Crystal record: TaNbPt2Zn8 (C2/m)

This crystal was derived from NbPtPd4 (Cmmm; itself a constructed crystal) by replacing 50% of the Nb by Ta in an ordered pattern, then replacing Pd by Zn.

We optimised the atoms and lattice with plane-wave r2SCAN in our DFT code, keeping the symmetry. For comparison we relaxed it with the hybrid HSE06 (our DFT code) and SG4 (VASP).

Computing times, on virtual CPUs of a shared AMD EPYC server
Method | k-points | One run
r2SCAN (our DFT code) | 6×6×6 | 3.3 min on 1 CPU
SG4 (VASP) | 6×6×6 | not given
r2SCAN+SOC (our DFT code) | 6×6×6 | 2 min on 4 CPUs
HSE06 (our DFT code) | 6×6×6 | 1.8 min on 8 CPUs
One run is the wall time to compute the 12-atom cell from scratch, at fixed geometry with those k-points, plus any analysis of its bands, orbitals and charges, which differs between methods.

A machine-learned potential finds that this structure, once disturbed, distorts and gains at least 56 meV per atom. HSE06 tends to make a metal's bands too wide and its moments too large, so a GGA is often nearer to measurement. SG4 is a GGA for solids, built on the semiclassical atom's expansion to fourth order. The density of states is a broadened average over interpolated bands, and can be 20% or more from the value at the Fermi level itself.

data_TaNbPt2Zn8
_symmetry_space_group_name_H-M 'C2/m'
_symmetry_Int_Tables_number 12
_cell_length_a 8.367
_cell_length_b 8.295
_cell_length_c 5.513
_cell_angle_alpha 90
_cell_angle_beta 112.31
_cell_angle_gamma 90
loop_
_atom_site_label
_atom_site_fract_x
_atom_site_fract_y
_atom_site_fract_z
Ta1 0 0 0
Nb1 0 0.5 0
Zn1 0.1613 0 0.6468
Zn2 0.338 0 0.354
Zn3 0.0824 0.2502 0.3298
Pt1 0.25 0.25 0

Formation energy (eV/atom): r2SCAN gives −0.128, HSE06 gives −0.141, SG4 gives −0.104
Volume per atom (Å³): r2SCAN gives 14.75, HSE06 gives 15.08, SG4 gives 14.55
Density of states within 0.4 eV of E_F (states/eV per atom): r2SCAN gives 0.52, HSE06 gives 0.41, SG4 gives 0.57
Highest phonon at Γ (cm⁻¹): r2SCAN gives 241

It has no band gap in r2SCAN. It has none in HSE06 either. The machine-learned potential PET-OMat-S has no result, as it relaxes the crystal to another structure.

At 0 K, r2SCAN finds it unstable, with imaginary vibration at the zone centre (down to 62i cm⁻¹).